Relaxed structures: MgB2F8

Sheets with different numbers of (001) layers were taken from layered MgB2F8, stacked as in the bulk. Indices refer to the conventional cell of the ordered crystal (C2/m). On the hexagonal axes of the simpler crystal in which B and F aren't told apart, (001) is of the type {0001}. Each sheet stands free in vacuum, and its atoms and in-plane lattice relaxed.

A sheet of MgB2F8 (C2/m), 1 layer, relaxed in r2SCAN+D3(BJ) (our DFT code) (doubtful):
11
Lattice="4.7792 0.1846 0 -2.1916 4.251 0 0 0 18.9959" pbc="T T F"
F 2.808 1.335 6.749
B 2.3 1.631 7.942
F 1.014 1.055 8.154
F 2.168 3.033 8.154
F 3.129 1.147 9.013
Mg 0 0 9.498
F -0.542 3.289 9.983
F 0.42 1.402 10.842
F 1.573 3.38 10.842
B 0.287 2.805 11.054
F -0.22 3.101 12.247

A sheet of MgB2F8 (C2/m), 1 layer, relaxed in rVV10 (our DFT code):
11
Lattice="4.8387 0.1743 0 -2.2299 4.2978 0 0 0 18.9959" pbc="T T F"
F 2.833 1.344 6.701
B 2.33 1.637 7.91
F 1.027 1.055 8.134
F 2.196 3.058 8.134
F 3.176 1.144 8.992
Mg 0 0 9.498
F -0.568 3.328 10.004
F 0.413 1.414 10.862
F 1.581 3.417 10.862
B 0.278 2.835 11.085
F -0.225 3.128 12.295

A sheet of MgB2F8 (C2/m), 1 layer, relaxed in HSE06+D3 (VASP):
11
Lattice="4.8522 0.1276 0 -2.2772 4.2866 0 0 0 18.9959" pbc="T T F"
F 2.771 1.342 6.653
B 2.343 1.592 7.889
F 1.071 1.009 8.162
F 2.224 2.985 8.162
F 3.234 1.071 8.887
Mg 0 0 9.498
F -0.659 3.343 10.109
F 0.351 1.429 10.834
F 1.504 3.405 10.834
B 0.233 2.823 11.106
F -0.196 3.073 12.343

A sheet of MgB2F8 (C2/m), 2 layers, relaxed in r2SCAN+D3(BJ) (our DFT code) (doubtful):
22
Lattice="4.9148 0.1017 0 -2.3305 4.3284 0 0 0 24.5954" pbc="T T F"
F 2.778 1.348 6.653
B 2.355 1.595 7.889
F 1.081 1.011 8.158
F 2.236 2.991 8.158
F 3.251 1.072 8.878
Mg 4.881 0.122 9.468
F -0.771 3.418 10.177
F 0.288 1.479 10.754
F 1.439 3.451 10.754
B 0.189 2.859 11.074
F 2.727 1.378 12.234
F -0.132 3.046 12.362
B 2.406 1.566 13.522
F 1.156 0.973 13.841
F 2.307 2.945 13.841
F 3.365 1.006 14.418
Mg -2.286 4.302 15.128
F -0.656 3.352 15.717
F 0.359 1.433 16.438
F 1.514 3.413 16.438
B 0.239 2.829 16.706
F -0.184 3.076 17.943

A sheet of MgB2F8 (C2/m), 2 layers, relaxed in rVV10 (our DFT code):
22
Lattice="4.9285 0.129 0 -2.3135 4.3537 0 0 0 24.5954" pbc="T T F"
F 2.825 1.356 6.581
B 2.368 1.623 7.815
F 1.07 1.036 8.068
F 2.24 3.042 8.068
F 3.25 1.108 8.85
Mg 4.904 0.143 9.406
F -0.711 3.419 10.063
F 0.338 1.466 10.725
F 1.505 3.467 10.725
B 0.227 2.871 11.021
F 2.769 1.389 12.292
F -0.143 3.088 12.304
B 2.398 1.605 13.575
F 1.12 1.01 13.87
F 2.287 3.01 13.87
F 3.337 1.058 14.532
Mg -2.279 4.333 15.19
F -0.625 3.369 15.745
F 0.386 1.435 16.528
F 1.556 3.441 16.528
B 0.258 2.854 16.78
F -0.2 3.121 18.014

A sheet of MgB2F8 (C2/m), 2 layers, relaxed in HSE06+D3 (VASP):
22
Lattice="4.9904 0.041 0 -2.4206 4.3642 0 0 0 24.5954" pbc="T T F"
F 2.748 1.349 6.397
B 2.448 1.524 7.683
F 1.203 0.925 8.04
F 2.356 2.903 8.04
F 3.429 0.952 8.552
Mg -2.411 4.359 9.322
F -0.878 3.465 10.191
F 0.22 1.502 10.576
F 1.371 3.474 10.576
B 0.153 2.863 10.972
F 2.639 1.413 12.303
F -0.059 2.986 12.293
B 2.428 1.536 13.623
F 1.21 0.925 14.019
F 2.36 2.897 14.019
F 3.459 0.934 14.404
Mg -2.42 4.364 15.274
F -0.849 3.447 16.043
F 0.224 1.496 16.556
F 1.378 3.474 16.556
B 0.133 2.875 16.912
F -0.168 3.05 18.199
